Relaxed structures from a DFT study of the etch step (*Ge)2(*SiH)Ge(OH) + H2O(g) → (*Ge)(*SiH)Ge(OH)2 + *GeH (H2O breaking the Ge-Ge back bond) on Si0.5Ge0.5(100)-(2×1), with one H on each dimer atom

They can include metastable forms, forms that only their symmetry keeps from distorting, and reference structures, such as a clean host or a free molecule. Many lattices were held, and may come from another functional. Learned potentials proposed many of the starting structures, and made any amorphous part.

A slab (28 Ge, 24 H, 1 O and 28 Si atoms), relaxed in r2SCAN+rVV10 with the first 32 atoms held:
81
Lattice="11.0667 0 0 0 11.0667 0 0 0 25" pbc="T T F"
H 3.598 0.842 6.015
H 9.121 0.841 6.005
H 4.704 1.916 6.021
H 10.257 1.954 6.036
H 0.807 3.582 6.037
H 6.372 3.599 6.016
H 1.93 4.685 6.029
H 7.483 4.721 6.046
H 9.133 6.326 6.044
H 3.584 6.371 6
H 4.724 7.489 6.036
H 10.237 7.505 6.044
H 0.831 9.102 6.049
H 6.342 9.119 6.042
H 1.928 10.234 6.016
H 7.467 10.225 6.018
Ge 2.767 0 6.959
Ge 8.3 0 6.959
Si 0 2.767 6.959
Ge 5.533 2.767 6.959
Ge 2.767 5.533 6.959
Si 8.3 5.533 6.959
Si 0 8.3 6.959
Si 5.533 8.3 6.959
Si 1.383 1.383 8.343
Ge 6.917 1.383 8.343
Si 4.15 4.15 8.343
Ge 9.683 4.15 8.343
Si 1.383 6.917 8.343
Si 6.917 6.917 8.343
Ge 4.15 9.683 8.343
Ge 9.683 9.683 8.343
Si 2.726 2.807 9.674
Si 0.053 5.511 9.705
Ge 5.531 5.536 9.731
Ge 2.752 8.28 9.746
Si 8.256 8.299 9.687
Si 5.549 11.048 9.719
Ge 11.062 0.048 9.765
Ge 8.331 2.744 9.794
Ge 4.12 1.388 10.996
Ge 9.661 6.895 10.991
Si 1.367 4.123 11.132
Si 6.934 4.167 11.074
Si 1.394 9.704 11.064
Si 9.714 1.402 11.239
Ge 4.156 6.922 11.233
Ge 6.905 9.663 11.171
Ge 5.536 2.779 12.386
Si 8.275 5.543 12.376
Ge 11.046 8.325 12.368
Si 2.767 11.055 12.365
Si 0.04 2.765 12.582
Ge 2.718 5.49 12.621
Ge 8.338 11.054 12.64
Si 5.535 8.311 12.652
Si 1.457 1.287 13.826
Si 4.077 9.776 13.847
Ge 9.641 4.234 13.87
Si 6.983 6.845 13.858
Ge 1.276 6.984 13.936
Si 9.776 9.607 13.924
Ge 6.824 1.416 13.953
Ge 4.212 4.081 13.964
Si 4.983 0.447 15.13
Si 6.039 5.104 15.132
Ge 8.793 7.784 15.143
Ge 2.261 8.873 15.133
Si 0.505 10.594 15.075
Ge 3.251 2.176 15.162
Ge 7.746 3.34 15.162
Si 10.52 6.051 15.158
H 5.333 0.027 16.518
H 5.717 5.5 16.533
H 0.158 11.013 16.467
H 2.814 2.515 16.605
H 10.872 5.659 16.552
H 8.363 8.163 16.578
H 2.661 8.537 16.588
O 8.118 3.053 16.904
H 8.737 2.323 17.017

A slab (28 Ge, 26 H, 2 O and 28 Si atoms), relaxed in r2SCAN+rVV10 with the first 32 atoms held:
84
Lattice="11.0667 0 0 0 11.0667 0 0 0 25" pbc="T T F"
H 3.598 0.842 6.015
H 9.121 0.841 6.005
H 4.704 1.916 6.021
H 10.257 1.954 6.036
H 0.807 3.582 6.037
H 6.372 3.599 6.016
H 1.93 4.685 6.029
H 7.483 4.721 6.046
H 9.133 6.326 6.044
H 3.584 6.371 6
H 4.724 7.489 6.036
H 10.237 7.505 6.044
H 0.831 9.102 6.049
H 6.342 9.119 6.042
H 1.928 10.234 6.016
H 7.467 10.225 6.018
Ge 2.767 0 6.959
Ge 8.3 0 6.959
Si 0 2.767 6.959
Ge 5.533 2.767 6.959
Ge 2.767 5.533 6.959
Si 8.3 5.533 6.959
Si 0 8.3 6.959
Si 5.533 8.3 6.959
Si 1.383 1.383 8.343
Ge 6.917 1.383 8.343
Si 4.15 4.15 8.343
Ge 9.683 4.15 8.343
Si 1.383 6.917 8.343
Si 6.917 6.917 8.343
Ge 4.15 9.683 8.343
Ge 9.683 9.683 8.343
Si 2.725 2.807 9.674
Si 0.055 5.509 9.705
Ge 5.532 5.534 9.727
Ge 2.752 8.281 9.747
Si 8.257 8.299 9.687
Si 5.547 11.05 9.72
Ge -0.001 0.046 9.765
Ge 8.334 2.741 9.794
Ge 4.113 1.386 10.999
Ge 9.667 6.898 10.989
Si 1.365 4.118 11.136
Si 6.938 4.169 11.07
Si 1.401 9.709 11.069
Si 9.723 1.404 11.239
Ge 4.158 6.918 11.23
Ge 6.906 9.665 11.169
Si 2.756 0.001 12.382
Ge 5.537 2.782 12.38
Si 8.28 5.546 12.37
Ge 11.055 8.324 12.368
Si 0.047 2.759 12.598
Ge 2.719 5.485 12.619
Si 5.533 8.312 12.646
Ge 8.353 11.049 12.633
Si 6.985 6.85 13.847
Si 4.077 9.773 13.843
Si 1.448 1.288 13.868
Ge 6.829 1.409 13.933
Ge 9.655 4.243 13.86
Ge 1.284 6.981 13.937
Si 9.79 9.61 13.923
Ge 4.212 4.076 13.965
Si 4.994 0.447 15.118
Ge 7.762 3.342 15.104
Si 6.041 5.106 15.117
Ge 8.791 7.793 15.132
Ge 2.263 8.871 15.133
Si 0.506 10.586 15.104
Ge 3.261 2.171 15.174
Si 10.514 6.06 15.151
O 0.027 2.687 16.435
H 5.361 0.03 16.505
H 5.741 5.491 16.527
H 0.16 10.947 16.505
H 2.883 2.512 16.632
H 10.854 5.687 16.555
H 8.363 8.165 16.57
H 2.676 8.517 16.581
H 10.155 2.747 16.704
O 8.377 3.005 16.796
H 0.465 3.392 16.921
H 7.739 2.514 17.324

A slab (28 Ge, 26 H, 2 O and 28 Si atoms), relaxed in r2SCAN+rVV10 with the first 32 atoms held:
84
Lattice="11.0667 0 0 0 11.0667 0 0 0 25" pbc="T T F"
H 3.598 0.842 6.015
H 9.121 0.841 6.005
H 4.704 1.916 6.021
H 10.257 1.954 6.036
H 0.807 3.582 6.037
H 6.372 3.599 6.016
H 1.93 4.685 6.029
H 7.483 4.721 6.046
H 9.133 6.326 6.044
H 3.584 6.371 6
H 4.724 7.489 6.036
H 10.237 7.505 6.044
H 0.831 9.102 6.049
H 6.342 9.119 6.042
H 1.928 10.234 6.016
H 7.467 10.225 6.018
Ge 2.767 0 6.959
Ge 8.3 0 6.959
Si 0 2.767 6.959
Ge 5.533 2.767 6.959
Ge 2.767 5.533 6.959
Si 8.3 5.533 6.959
Si 0 8.3 6.959
Si 5.533 8.3 6.959
Si 1.383 1.383 8.343
Ge 6.917 1.383 8.343
Si 4.15 4.15 8.343
Ge 9.683 4.15 8.343
Si 1.383 6.917 8.343
Si 6.917 6.917 8.343
Ge 4.15 9.683 8.343
Ge 9.683 9.683 8.343
Si 2.754 2.796 9.662
Si 0.046 5.518 9.697
Ge 5.534 5.525 9.728
Ge 2.754 8.276 9.744
Si 8.251 8.311 9.698
Si 5.551 11.052 9.728
Ge 11.055 0.045 9.764
Ge 8.328 2.737 9.795
Ge 4.136 1.391 11.024
Ge 9.645 6.891 10.996
Si 1.4 4.129 11.074
Si 6.92 4.144 11.079
Si 1.386 9.697 11.054
Si 9.712 1.403 11.243
Ge 4.167 6.917 11.227
Ge 6.91 9.691 11.201
Si 8.26 5.516 12.37
Ge 11.03 8.327 12.365
Si 2.761 11.039 12.352
Si 0.109 2.763 12.497
Ge 5.541 2.79 12.45
Ge 2.698 5.496 12.595
Ge 8.336 0.029 12.71
Si 5.545 8.297 12.652
Ge 9.752 4.243 13.739
Si 1.445 1.273 13.8
Si 4.049 9.734 13.825
Si 6.983 6.813 13.865
Ge 1.255 6.974 13.925
Si 9.768 9.594 13.942
Ge 4.142 4.088 13.971
Ge 6.786 1.44 14.076
H 8.883 3.228 14.492
Si 4.903 0.404 15.117
Si 10.525 6.003 15.149
Ge 8.801 7.743 15.146
Ge 2.239 8.856 15.122
Si 0.497 10.591 15.072
Ge 3.203 2.161 15.17
Si 5.852 5.233 15.194
Ge 7.031 3.199 15.858
H 10.89 5.583 16.529
H 5.367 5.833 16.472
H 0.172 11.019 16.464
H 5.219 11.013 16.506
H 2.735 2.485 16.602
H 8.379 8.107 16.587
H 2.653 8.514 16.572
O 8.556 3.322 16.812
O 5.841 2.737 17.151
H 5.955 1.831 17.459
H 8.302 3.368 17.743

A slab (28 Ge, 26 H, 2 O and 28 Si atoms), relaxed in r2SCAN+rVV10 with the first 32 atoms held:
84
Lattice="11.0667 0 0 0 11.0667 0 0 0 25" pbc="T T F"
H 3.598 0.842 6.015
H 9.121 0.841 6.005
H 4.704 1.916 6.021
H 10.257 1.954 6.036
H 0.807 3.582 6.037
H 6.372 3.599 6.016
H 1.93 4.685 6.029
H 7.483 4.721 6.046
H 9.133 6.326 6.044
H 3.584 6.371 6
H 4.724 7.489 6.036
H 10.237 7.505 6.044
H 0.831 9.102 6.049
H 6.342 9.119 6.042
H 1.928 10.234 6.016
H 7.467 10.225 6.018
Ge 2.767 0 6.959
Ge 8.3 0 6.959
Si 0 2.767 6.959
Ge 5.533 2.767 6.959
Ge 2.767 5.533 6.959
Si 8.3 5.533 6.959
Si 0 8.3 6.959
Si 5.533 8.3 6.959
Si 1.383 1.383 8.343
Ge 6.917 1.383 8.343
Si 4.15 4.15 8.343
Ge 9.683 4.15 8.343
Si 1.383 6.917 8.343
Si 6.917 6.917 8.343
Ge 4.15 9.683 8.343
Ge 9.683 9.683 8.343
Si 2.726 2.807 9.672
Si 0.053 5.513 9.706
Ge 5.532 5.536 9.729
Ge 2.751 8.28 9.747
Si 8.258 8.298 9.689
Si 5.551 11.047 9.719
Ge 11.065 0.045 9.765
Ge 8.332 2.741 9.794
Ge 4.118 1.385 10.991
Ge 9.668 6.902 10.998
Si 1.37 4.124 11.131
Si 6.932 4.164 11.07
Si 1.392 9.7 11.069
Si 9.712 1.394 11.239
Ge 4.16 6.923 11.231
Ge 6.912 9.665 11.173
Ge 5.538 2.773 12.38
Si 8.274 5.544 12.368
Ge 11.037 8.34 12.389
Si 2.768 11.054 12.363
Si 0.047 2.755 12.575
Ge 2.721 5.492 12.62
Si 5.54 8.311 12.649
Ge 8.346 11.048 12.654
Si 1.456 1.278 13.828
Ge 9.654 4.236 13.844
Si 4.08 9.774 13.843
Ge 6.823 1.407 13.945
Si 6.988 6.847 13.856
Ge 1.285 6.989 13.936
Ge 4.217 4.08 13.957
Si 9.777 9.621 13.965
Si 4.98 0.455 15.121
Ge 7.76 3.328 15.107
Si 6.048 5.1 15.123
Si 10.521 6.048 15.142
Ge 8.794 7.782 15.149
Ge 2.267 8.879 15.137
Si 0.513 10.599 15.104
Ge 3.248 2.18 15.157
H 5.317 0.035 16.515
O 8.42 0.037 16.461
H 5.741 5.481 16.533
H 10.857 5.63 16.537
H 0.218 11.023 16.5
H 2.816 2.518 16.602
H 8.359 8.113 16.593
H 2.684 8.53 16.585
H 8.41 0.981 16.717
O 8.21 2.786 16.798
H 7.657 10.722 16.906
H 8.858 3.373 17.203

A slab (28 Ge, 26 H, 2 O and 28 Si atoms), relaxed in r2SCAN+rVV10 with the first 32 atoms held:
84
Lattice="11.0667 0 0 0 11.0667 0 0 0 25" pbc="T T F"
H 3.598 0.842 6.015
H 9.121 0.841 6.005
H 4.704 1.916 6.021
H 10.257 1.954 6.036
H 0.807 3.582 6.037
H 6.372 3.599 6.016
H 1.93 4.685 6.029
H 7.483 4.721 6.046
H 9.133 6.326 6.044
H 3.584 6.371 6
H 4.724 7.489 6.036
H 10.237 7.505 6.044
H 0.831 9.102 6.049
H 6.342 9.119 6.042
H 1.928 10.234 6.016
H 7.467 10.225 6.018
Ge 2.767 0 6.959
Ge 8.3 0 6.959
Si 0 2.767 6.959
Ge 5.533 2.767 6.959
Ge 2.767 5.533 6.959
Si 8.3 5.533 6.959
Si 0 8.3 6.959
Si 5.533 8.3 6.959
Si 1.383 1.383 8.343
Ge 6.917 1.383 8.343
Si 4.15 4.15 8.343
Ge 9.683 4.15 8.343
Si 1.383 6.917 8.343
Si 6.917 6.917 8.343
Ge 4.15 9.683 8.343
Ge 9.683 9.683 8.343
Si 2.729 2.806 9.673
Si 0.057 5.51 9.704
Ge 5.532 5.533 9.731
Ge 2.753 8.278 9.746
Si 8.258 8.299 9.688
Si 5.549 11.049 9.719
Ge 11.063 0.046 9.765
Ge 8.329 2.743 9.794
Ge 4.12 1.386 10.998
Ge 9.666 6.895 10.989
Si 1.374 4.124 11.133
Si 6.93 4.161 11.077
Si 1.396 9.703 11.063
Si 9.712 1.4 11.238
Ge 4.158 6.918 11.234
Ge 6.905 9.665 11.17
Ge 5.531 2.777 12.399
Si 8.273 5.547 12.366
Ge 11.05 8.324 12.371
Si 2.765 11.055 12.365
Si 0.049 2.757 12.573
Ge 2.729 5.482 12.631
Si 5.534 8.312 12.647
Ge 8.336 11.055 12.645
Si 1.46 1.288 13.829
Ge 9.658 4.241 13.837
Si 6.978 6.843 13.848
Si 4.081 9.78 13.843
Ge 1.289 6.988 13.939
Si 9.78 9.609 13.924
Ge 6.82 1.412 13.964
Ge 4.216 4.075 13.992
Si 4.979 0.447 15.143
Ge 7.775 3.339 15.112
Si 6.053 5.105 15.138
Si 10.519 6.054 15.138
Ge 8.788 7.784 15.13
Ge 2.263 8.884 15.135
Si 0.502 10.601 15.079
Ge 3.247 2.171 15.185
H 5.77 5.518 16.54
H 10.847 5.641 16.537
H 0.16 11.013 16.472
H 5.324 11.043 16.515
H 2.777 2.495 16.618
H 8.363 8.147 16.572
H 2.667 8.547 16.589
O 8.238 2.864 16.819
H 8.885 3.477 17.187
H 6.549 2.739 17.512
O 5.573 2.773 17.484
H 5.277 2.024 18.01

A slab (28 Ge, 26 H, 2 O and 28 Si atoms), relaxed in r2SCAN+rVV10 with the first 32 atoms held:
84
Lattice="11.0667 0 0 0 11.0667 0 0 0 25" pbc="T T F"
H 3.598 0.842 6.015
H 9.121 0.841 6.005
H 4.704 1.916 6.021
H 10.257 1.954 6.036
H 0.807 3.582 6.037
H 6.372 3.599 6.016
H 1.93 4.685 6.029
H 7.483 4.721 6.046
H 9.133 6.326 6.044
H 3.584 6.371 6
H 4.724 7.489 6.036
H 10.237 7.505 6.044
H 0.831 9.102 6.049
H 6.342 9.119 6.042
H 1.928 10.234 6.016
H 7.467 10.225 6.018
Ge 2.767 0 6.959
Ge 8.3 0 6.959
Si 0 2.767 6.959
Ge 5.533 2.767 6.959
Ge 2.767 5.533 6.959
Si 8.3 5.533 6.959
Si 0 8.3 6.959
Si 5.533 8.3 6.959
Si 1.383 1.383 8.343
Ge 6.917 1.383 8.343
Si 4.15 4.15 8.343
Ge 9.683 4.15 8.343
Si 1.383 6.917 8.343
Si 6.917 6.917 8.343
Ge 4.15 9.683 8.343
Ge 9.683 9.683 8.343
Si 2.726 2.806 9.674
Si 0.053 5.511 9.705
Ge 5.534 5.532 9.73
Ge 2.753 8.28 9.746
Si 8.257 8.299 9.688
Si 5.549 11.048 9.718
Ge 11.062 0.048 9.765
Ge 8.331 2.743 9.795
Ge 4.121 1.387 10.996
Ge 9.662 6.895 10.992
Si 1.364 4.121 11.132
Si 6.936 4.166 11.077
Si 1.396 9.706 11.063
Si 9.715 1.402 11.24
Ge 4.161 6.921 11.229
Ge 6.907 9.667 11.17
Ge 5.544 2.772 12.39
Si 8.28 5.541 12.378
Ge 11.048 8.327 12.368
Si 2.767 11.058 12.365
Si 0.036 2.767 12.588
Ge 2.72 5.487 12.613
Si 5.54 8.311 12.647
Ge 8.337 11.06 12.644
Si 1.456 1.289 13.83
Si 4.086 9.778 13.84
Ge 9.638 4.23 13.872
Si 6.981 6.844 13.854
Ge 1.282 6.98 13.929
Si 9.772 9.606 13.923
Ge 6.839 1.429 13.967
Ge 4.217 4.085 13.957
Si 5 0.443 15.126
Si 6.038 5.105 15.128
Si 10.519 6.051 15.143
Ge 8.791 7.783 15.141
Ge 2.274 8.866 15.122
Si 0.518 10.577 15.06
Ge 3.267 2.171 15.151
Ge 7.757 3.353 15.185
H 5.332 0.022 16.517
H 5.703 5.509 16.525
H 10.876 5.67 16.544
H 0.194 10.966 16.471
H 2.839 2.504 16.604
H 8.369 8.159 16.578
H 2.664 8.539 16.583
O 10.921 2.703 16.737
H 0.301 1.863 16.895
O 8.143 3.063 16.905
H 9.097 2.885 16.993
H 0.481 3.386 17.001

A slab (28 Ge, 26 H, 2 O and 28 Si atoms), relaxed in r2SCAN+rVV10 with the first 32 atoms held:
84
Lattice="11.0667 0 0 0 11.0667 0 0 0 25" pbc="T T F"
H 3.598 0.842 6.015
H 9.121 0.841 6.005
H 4.704 1.916 6.021
H 10.257 1.954 6.036
H 0.807 3.582 6.037
H 6.372 3.599 6.016
H 1.93 4.685 6.029
H 7.483 4.721 6.046
H 9.133 6.326 6.044
H 3.584 6.371 6
H 4.724 7.489 6.036
H 10.237 7.505 6.044
H 0.831 9.102 6.049
H 6.342 9.119 6.042
H 1.928 10.234 6.016
H 7.467 10.225 6.018
Ge 2.767 0 6.959
Ge 8.3 0 6.959
Si 0 2.767 6.959
Ge 5.533 2.767 6.959
Ge 2.767 5.533 6.959
Si 8.3 5.533 6.959
Si 0 8.3 6.959
Si 5.533 8.3 6.959
Si 1.383 1.383 8.343
Ge 6.917 1.383 8.343
Si 4.15 4.15 8.343
Ge 9.683 4.15 8.343
Si 1.383 6.917 8.343
Si 6.917 6.917 8.343
Ge 4.15 9.683 8.343
Ge 9.683 9.683 8.343
Si 2.753 2.795 9.663
Si 0.046 5.517 9.697
Ge 5.533 5.526 9.73
Ge 2.754 8.276 9.745
Si 8.252 8.311 9.699
Si 5.551 11.053 9.727
Ge 11.055 0.045 9.764
Ge 8.328 2.739 9.794
Ge 4.136 1.391 11.022
Ge 9.649 6.892 10.999
Si 1.4 4.131 11.075
Si 6.916 4.141 11.08
Si 1.387 9.698 11.054
Si 9.711 1.403 11.243
Ge 4.167 6.919 11.228
Ge 6.911 9.692 11.2
Si 8.249 5.523 12.368
Ge 11.033 8.33 12.368
Si 2.762 11.041 12.351
Si 0.111 2.761 12.498
Ge 5.542 2.782 12.454
Ge 2.705 5.491 12.598
Ge 8.333 0.033 12.711
Si 5.542 8.304 12.65
Ge 9.757 4.26 13.726
Si 1.453 1.277 13.804
Si 4.057 9.751 13.825
Si 6.979 6.822 13.864
Ge 1.274 6.986 13.923
Si 9.77 9.601 13.94
Ge 4.148 4.083 13.978
Ge 6.783 1.435 14.082
H 8.903 3.255 14.526
Si 10.528 6.032 15.135
Ge 8.794 7.76 15.145
Ge 2.251 8.868 15.123
Si 0.5 10.595 15.073
Si 4.915 0.396 15.152
Ge 3.211 2.152 15.184
Si 5.857 5.239 15.196
Ge 7.005 3.19 15.882
H 10.866 5.577 16.516
H 5.364 5.845 16.466
H 0.171 11.022 16.464
H 5.22 10.968 16.521
H 2.725 2.491 16.606
H 9.211 3.51 16.605
H 8.374 8.112 16.588
H 2.66 8.523 16.573
O 8.382 3.26 17.027
O 5.773 2.633 17.078
H 6.213 2.429 17.913

A slab (28 Ge, 26 H, 2 O and 28 Si atoms), relaxed in r2SCAN+rVV10 with the first 32 atoms held:
84
Lattice="11.0667 0 0 0 11.0667 0 0 0 25" pbc="T T F"
H 3.598 0.842 6.015
H 9.121 0.841 6.005
H 4.704 1.916 6.021
H 10.257 1.954 6.036
H 0.807 3.582 6.037
H 6.372 3.599 6.016
H 1.93 4.685 6.029
H 7.483 4.721 6.046
H 9.133 6.326 6.044
H 3.584 6.371 6
H 4.724 7.489 6.036
H 10.237 7.505 6.044
H 0.831 9.102 6.049
H 6.342 9.119 6.042
H 1.928 10.234 6.016
H 7.467 10.225 6.018
Ge 2.767 0 6.959
Ge 8.3 0 6.959
Si 0 2.767 6.959
Ge 5.533 2.767 6.959
Ge 2.767 5.533 6.959
Si 8.3 5.533 6.959
Si 0 8.3 6.959
Si 5.533 8.3 6.959
Si 1.383 1.383 8.343
Ge 6.917 1.383 8.343
Si 4.15 4.15 8.343
Ge 9.683 4.15 8.343
Si 1.383 6.917 8.343
Si 6.917 6.917 8.343
Ge 4.15 9.683 8.343
Ge 9.683 9.683 8.343
Si 2.753 2.796 9.662
Si 0.046 5.518 9.697
Ge 5.533 5.525 9.73
Ge 2.753 8.277 9.745
Si 8.251 8.312 9.698
Si 5.55 11.052 9.726
Ge 11.054 0.044 9.764
Ge 8.329 2.738 9.794
Ge 4.134 1.389 11.021
Ge 9.65 6.896 10.994
Si 1.4 4.13 11.075
Si 6.921 4.144 11.08
Si 1.386 9.698 11.055
Si 9.712 1.404 11.244
Ge 4.167 6.919 11.227
Ge 6.91 9.693 11.2
Ge 5.545 2.78 12.446
Si 8.262 5.523 12.365
Ge 11.032 8.329 12.368
Si 2.759 11.042 12.354
Si 0.107 2.766 12.499
Ge 2.7 5.497 12.596
Si 5.54 8.305 12.65
Ge 8.336 0.029 12.712
Ge 9.75 4.25 13.736
Si 1.442 1.275 13.804
Si 4.049 9.744 13.825
Si 6.99 6.83 13.857
Ge 1.255 6.973 13.927
Si 9.769 9.597 13.943
Ge 4.147 4.081 13.964
Ge 6.773 1.422 14.076
H 8.875 3.231 14.477
Si 4.908 0.388 15.15
Ge 8.805 7.749 15.15
Ge 2.241 8.858 15.12
Si 0.497 10.591 15.076
Ge 3.211 2.149 15.167
Si 5.874 5.225 15.166
Si 10.524 6.004 15.154
Ge 7.043 3.187 15.831
H 10.888 5.583 16.533
H 5.389 5.793 16.464
H 0.171 11.018 16.468
H 5.216 10.975 16.523
H 2.746 2.501 16.598
H 8.37 8.112 16.587
H 2.657 8.519 16.57
O 8.551 3.345 16.802
O 5.922 2.552 17.122
H 5.361 3.245 17.487
H 8.326 3.052 17.694

A slab (28 Ge, 26 H, 2 O and 28 Si atoms), relaxed in r2SCAN+rVV10 with the first 32 atoms held:
84
Lattice="11.0667 0 0 0 11.0667 0 0 0 25" pbc="T T F"
H 3.598 0.842 6.015
H 9.121 0.841 6.005
H 4.704 1.916 6.021
H 10.257 1.954 6.036
H 0.807 3.582 6.037
H 6.372 3.599 6.016
H 1.93 4.685 6.029
H 7.483 4.721 6.046
H 9.133 6.326 6.044
H 3.584 6.371 6
H 4.724 7.489 6.036
H 10.237 7.505 6.044
H 0.831 9.102 6.049
H 6.342 9.119 6.042
H 1.928 10.234 6.016
H 7.467 10.225 6.018
Ge 2.767 0 6.959
Ge 8.3 0 6.959
Si 0 2.767 6.959
Ge 5.533 2.767 6.959
Ge 2.767 5.533 6.959
Si 8.3 5.533 6.959
Si 0 8.3 6.959
Si 5.533 8.3 6.959
Si 1.383 1.383 8.343
Ge 6.917 1.383 8.343
Si 4.15 4.15 8.343
Ge 9.683 4.15 8.343
Si 1.383 6.917 8.343
Si 6.917 6.917 8.343
Ge 4.15 9.683 8.343
Ge 9.683 9.683 8.343
Si 2.755 2.795 9.662
Si 0.044 5.519 9.696
Ge 5.533 5.525 9.731
Ge 2.753 8.277 9.744
Si 8.251 8.313 9.701
Si 5.551 11.053 9.727
Ge 11.053 0.044 9.764
Ge 8.328 2.738 9.795
Ge 4.137 1.39 11.023
Ge 9.645 6.89 10.999
Si 1.401 4.132 11.068
Si 6.919 4.142 11.083
Si 1.383 9.697 11.053
Si 9.712 1.405 11.244
Ge 4.167 6.92 11.226
Ge 6.911 9.699 11.204
Si 2.76 11.039 12.348
Si 8.257 5.515 12.374
Ge 11.028 8.328 12.366
Si 0.114 2.766 12.49
Ge 5.54 2.786 12.457
Ge 2.695 5.499 12.59
Si 5.544 8.305 12.648
Ge 8.335 0.04 12.724
Ge 9.756 4.239 13.736
Si 1.449 1.276 13.796
Si 4.053 9.746 13.821
Si 6.983 6.826 13.861
Ge 1.254 6.976 13.924
Si 9.766 9.594 13.945
Ge 4.132 4.087 13.968
Ge 6.771 1.441 14.102
H 8.91 3.21 14.499
Si 10.526 6.002 15.149
Ge 2.246 8.857 15.117
Si 0.502 10.591 15.065
Si 4.902 0.388 15.156
Ge 3.205 2.154 15.179
Si 5.833 5.256 15.182
Ge 8.802 7.742 15.152
Ge 6.983 3.232 15.872
H 10.895 5.581 16.528
H 5.329 5.857 16.453
H 0.175 11.023 16.458
H 5.2 10.957 16.525
H 2.715 2.495 16.601
H 8.372 8.105 16.592
H 2.658 8.522 16.569
O 8.398 3.612 16.917
O 5.806 2.551 17.074
H 8.917 2.827 17.127
H 5.945 2.966 17.934

A slab (28 Ge, 26 H, 2 O and 28 Si atoms), relaxed in r2SCAN+rVV10 with the first 32 atoms held:
84
Lattice="11.0667 0 0 0 11.0667 0 0 0 25" pbc="T T F"
H 3.598 0.842 6.015
H 9.121 0.841 6.006
H 4.704 1.916 6.021
H 10.257 1.954 6.036
H 0.807 3.582 6.037
H 6.372 3.599 6.017
H 1.93 4.685 6.029
H 7.483 4.721 6.046
H 9.133 6.326 6.044
H 3.584 6.371 6
H 4.724 7.488 6.036
H 10.237 7.505 6.044
H 0.831 9.102 6.049
H 6.342 9.119 6.042
H 1.928 10.234 6.017
H 7.467 10.225 6.018
Ge 2.767 0 6.959
Ge 8.3 0 6.959
Si 0 2.767 6.959
Ge 5.533 2.767 6.959
Ge 2.767 5.533 6.959
Si 8.3 5.533 6.959
Si 0 8.3 6.959
Si 5.533 8.3 6.959
Si 1.383 1.383 8.343
Ge 6.917 1.383 8.343
Si 4.15 4.15 8.343
Ge 9.683 4.15 8.343
Si 1.383 6.917 8.343
Si 6.917 6.917 8.343
Ge 4.15 9.683 8.343
Ge 9.683 9.683 8.343
Si 2.752 2.795 9.664
Si 0.046 5.516 9.698
Ge 5.533 5.526 9.732
Ge 2.753 8.277 9.745
Si 8.252 8.31 9.7
Si 5.55 11.053 9.727
Ge 11.054 0.044 9.765
Ge 8.328 2.739 9.795
Ge 4.135 1.39 11.023
Ge 9.649 6.891 10.999
Si 1.4 4.13 11.078
Si 6.916 4.139 11.082
Si 1.387 9.698 11.055
Si 9.71 1.403 11.244
Ge 4.165 6.919 11.229
Ge 6.909 9.691 11.2
Si 8.25 5.521 12.37
Ge 11.034 8.328 12.369
Si 2.761 11.04 12.355
Si 0.11 2.76 12.501
Ge 5.541 2.781 12.455
Ge 2.706 5.491 12.601
Ge 8.332 0.031 12.709
Si 5.54 8.305 12.651
Ge 9.758 4.26 13.732
Si 1.453 1.276 13.807
Si 4.056 9.75 13.831
Si 6.979 6.823 13.863
Ge 1.272 6.983 13.927
Si 9.77 9.601 13.94
Ge 4.148 4.081 13.982
Ge 6.783 1.433 14.081
H 8.907 3.254 14.536
Si 10.527 6.031 15.139
Ge 8.794 7.76 15.144
Ge 2.249 8.865 15.128
Si 0.499 10.593 15.075
Si 4.918 0.395 15.156
Ge 3.213 2.149 15.188
Si 5.861 5.239 15.195
Ge 7.01 3.19 15.875
H 10.866 5.58 16.521
H 5.374 5.84 16.47
H 0.167 11.022 16.466
H 5.224 10.965 16.525
H 2.722 2.489 16.609
H 9.223 3.426 16.614
H 8.371 8.113 16.588
H 2.658 8.522 16.579
O 8.376 3.242 17.033
O 5.757 2.646 17.056
H 6.187 2.394 17.884
